Relaxed structures: FrK4Br5

In FrK4Br5, every K atom was replaced by Na or Ag. Each began in the structure of FrK4Br5, and the atoms and the lattice relaxed within its symmetry.

FrK4Br5 (Immm), relaxed in PBEsol (our DFT code):
{"group": "Immm", "cell": {"a": 4.714, "b": 6.819, "c": 23.835}, "sites": [["Br", "2d", 0, 0.5, 0], ["Br", "4j", 0, 0.5, 0.198], ["Br", "4j", 0, 0.5, 0.3869], ["Fr", "2a", 0, 0, 0], ["K", "4i", 0, 0, 0.2058], ["K", "4i", 0, 0, 0.397]]}

FrK4Br5 (Immm), relaxed in mBEEF (VASP):
{"group": "Immm", "cell": {"a": 4.791, "b": 6.912, "c": 24.229}, "sites": [["Br", "2d", 0, 0.5, 0], ["Br", "4j", 0, 0.5, 0.1979], ["Br", "4j", 0, 0.5, 0.3863], ["Fr", "2a", 0, 0, 0], ["K", "4i", 0, 0, 0.2062], ["K", "4i", 0, 0, 0.3969]]}

FrK4Br5 (Immm), relaxed in HSE06 (our DFT code):
{"group": "Immm", "cell": {"a": 4.802, "b": 6.944, "c": 24.265}, "sites": [["Br", "2d", 0, 0.5, 0], ["Br", "4j", 0, 0.5, 0.1983], ["Br", "4j", 0, 0.5, 0.3869], ["Fr", "2a", 0, 0, 0], ["K", "4i", 0, 0, 0.2056], ["K", "4i", 0, 0, 0.3965]]}

FrNa4Br5 (Immm), relaxed in r2SCAN (our DFT code):
{"group": "Immm", "cell": {"a": 4.298, "b": 6.717, "c": 22.413}, "sites": [["Br", "2d", 0, 0.5, 0], ["Br", "4j", 0, 0.5, 0.1959], ["Br", "4j", 0, 0.5, 0.3741], ["Fr", "2a", 0, 0, 0], ["Na", "4i", 0, 0, 0.2114], ["Na", "4i", 0, 0, 0.3928]]}

FrNa4Br5 (Immm), relaxed in mBEEF (VASP):
{"group": "Immm", "cell": {"a": 4.279, "b": 6.749, "c": 22.305}, "sites": [["Br", "2d", 0, 0.5, 0], ["Br", "4j", 0, 0.5, 0.1948], ["Br", "4j", 0, 0.5, 0.3736], ["Fr", "2a", 0, 0, 0], ["Na", "4i", 0, 0, 0.2107], ["Na", "4i", 0, 0, 0.3943]]}

FrNa4Br5 (Immm), relaxed in HSE06 (our DFT code):
{"group": "Immm", "cell": {"a": 4.331, "b": 6.772, "c": 22.46}, "sites": [["Br", "2d", 0, 0.5, 0], ["Br", "4j", 0, 0.5, 0.196], ["Br", "4j", 0, 0.5, 0.3746], ["Fr", "2a", 0, 0, 0], ["Na", "4i", 0, 0, 0.2109], ["Na", "4i", 0, 0, 0.3924]]}

FrAg4Br5 (Immm), relaxed in r2SCAN (our DFT code):
{"group": "Immm", "cell": {"a": 4.133, "b": 6.779, "c": 21.161}, "sites": [["Ag", "4i", 0, 0, 0.2186], ["Ag", "4i", 0, 0, 0.3989], ["Br", "2d", 0, 0.5, 0], ["Br", "4j", 0, 0.5, 0.1878], ["Br", "4j", 0, 0.5, 0.3658], ["Fr", "2a", 0, 0, 0]]}

FrAg4Br5 (Immm), relaxed in mBEEF (VASP):
{"group": "Immm", "cell": {"a": 4.196, "b": 7.276, "c": 21.375}, "sites": [["Ag", "4i", 0, 0, 0.2162], ["Ag", "4i", 0, 0, 0.3977], ["Br", "2d", 0, 0.5, 0], ["Br", "4j", 0, 0.5, 0.1863], ["Br", "4j", 0, 0.5, 0.3653], ["Fr", "2a", 0, 0, 0]]}

FrAg4Br5 (Immm), relaxed in HSE06 (our DFT code):
{"group": "Immm", "cell": {"a": 4.156, "b": 7.034, "c": 21.216}, "sites": [["Ag", "4i", 0, 0, 0.2172], ["Ag", "4i", 0, 0, 0.3984], ["Br", "2d", 0, 0.5, 0], ["Br", "4j", 0, 0.5, 0.1872], ["Br", "4j", 0, 0.5, 0.3658], ["Fr", "2a", 0, 0, 0]]}

FrAg4Br5 (Immm), held on the lattice of FrK4Br5, relaxed in PBEsol (our DFT code):
{"group": "Immm", "cell": {"a": 4.714, "b": 6.819, "c": 23.834}, "sites": [["Ag", "4i", 0, 0, 0.1962], ["Ag", "4i", 0, 0, 0.339], ["Br", "2d", 0, 0.5, 0], ["Br", "4j", 0, 0.5, 0.1981], ["Br", "4j", 0, 0.5, 0.3508], ["Fr", "2a", 0, 0, 0]]}
